Relaxed structures: Fm-3m Ir(111) on I4/mmm WSi2(001)

5 cells of Ir(111) on 3 of WSi2(001), with [1-21] along [110]; the film is strained by +0.3% and −3.5% in the plane and +0.9% along its normal. The learned potential PET-MAD placed the film on the substrate, for up to three pairs of terminations. DFT then relaxed up to 6 Å on each side of the interface, with the rest of the substrate held and the rest of the film rigid, and the same atoms of each slab alone.

The interface (Ir30Si18W9), relaxed in r2SCAN+rVV10:
57
Lattice="3.2036 3.2036 0 -6.4072 3.2036 0 0 0 38.4" pbc="T T F"
Si -1.596 1.6 7.517
Si -4.8 4.804 7.517
Si -1.596 4.804 7.517
W -6.405 3.203 8.794
W -3.201 3.203 8.794
W 0.003 3.203 8.794
Si -1.598 1.6 10.045
Si -4.802 4.804 10.045
Si -1.598 4.804 10.045
Si -6.406 3.203 11.35
Si -3.202 3.203 11.35
Si 0.001 3.203 11.35
W -1.602 1.602 12.64
W 1.602 1.602 12.64
W -1.602 4.805 12.64
Si 3.2 3.2 13.947
Si -3.207 3.207 13.95
Si 0.003 3.2 13.95
Si -1.609 1.613 15.253
Si 1.587 1.587 15.266
Si -1.592 4.8 15.253
W -3.204 3.215 16.529
W 0.01 3.204 16.53
W 3.188 3.189 16.515
Si 1.494 1.498 17.825
Si -1.602 1.58 17.789
Si -1.621 4.804 17.788
Ir 1.11 3.134 19.508
Ir -3.279 4.322 19.505
Ir 0.515 0.526 19.819
Ir -1.391 2.453 19.93
Ir -0.761 5.025 19.934
Ir 1.628 1.637 22.012
Ir -0.942 0.976 22.073
Ir -2.864 2.92 22.094
Ir -0.294 3.552 22.095
Ir -2.238 5.475 22.074
Ir -2.419 1.436 24.301
Ir 0.145 2.07 24.288
Ir 2.703 2.712 24.28
Ir -4.348 3.361 24.286
Ir -1.777 3.997 24.301
Ir 0.576 0.585 26.525
Ir -1.347 2.507 26.525
Ir 1.216 3.148 26.525
Ir -3.269 4.429 26.525
Ir -0.706 5.07 26.525
Ir -0.903 1.024 28.74
Ir 1.66 1.665 28.74
Ir -2.825 2.946 28.74
Ir -0.262 3.587 28.74
Ir -2.184 5.509 28.74
Ir -2.383 1.463 30.928
Ir 0.18 2.104 30.928
Ir 2.742 2.745 30.928
Ir -4.306 3.385 30.928
Ir -1.743 4.026 30.928

The strained slab of Fm-3m Ir(111) alone (Ir30), relaxed in r2SCAN+rVV10:
30
Lattice="3.2036 3.2036 0 -6.4072 3.2036 0 0 0 25.6" pbc="T T F"
Ir 0.504 0.521 7.273
Ir -1.418 2.443 7.273
Ir 1.144 3.084 7.273
Ir -3.341 4.365 7.273
Ir -0.778 5.006 7.273
Ir -0.978 0.965 9.464
Ir 1.585 1.606 9.464
Ir -2.9 2.887 9.464
Ir -0.338 3.528 9.464
Ir -2.26 5.45 9.464
Ir -2.456 1.407 11.685
Ir 0.106 2.048 11.685
Ir 2.669 2.689 11.685
Ir -4.379 3.329 11.685
Ir -1.816 3.97 11.685
Ir 0.535 0.559 13.923
Ir -1.387 2.481 13.923
Ir 1.175 3.122 13.923
Ir -3.31 4.403 13.923
Ir -0.747 5.044 13.923
Ir -0.943 0.998 16.138
Ir 1.619 1.639 16.138
Ir -2.866 2.92 16.138
Ir -0.303 3.561 16.138
Ir -2.225 5.483 16.138
Ir -2.424 1.437 18.326
Ir 0.139 2.078 18.326
Ir 2.702 2.719 18.326
Ir -4.346 3.359 18.326
Ir -1.784 4 18.326
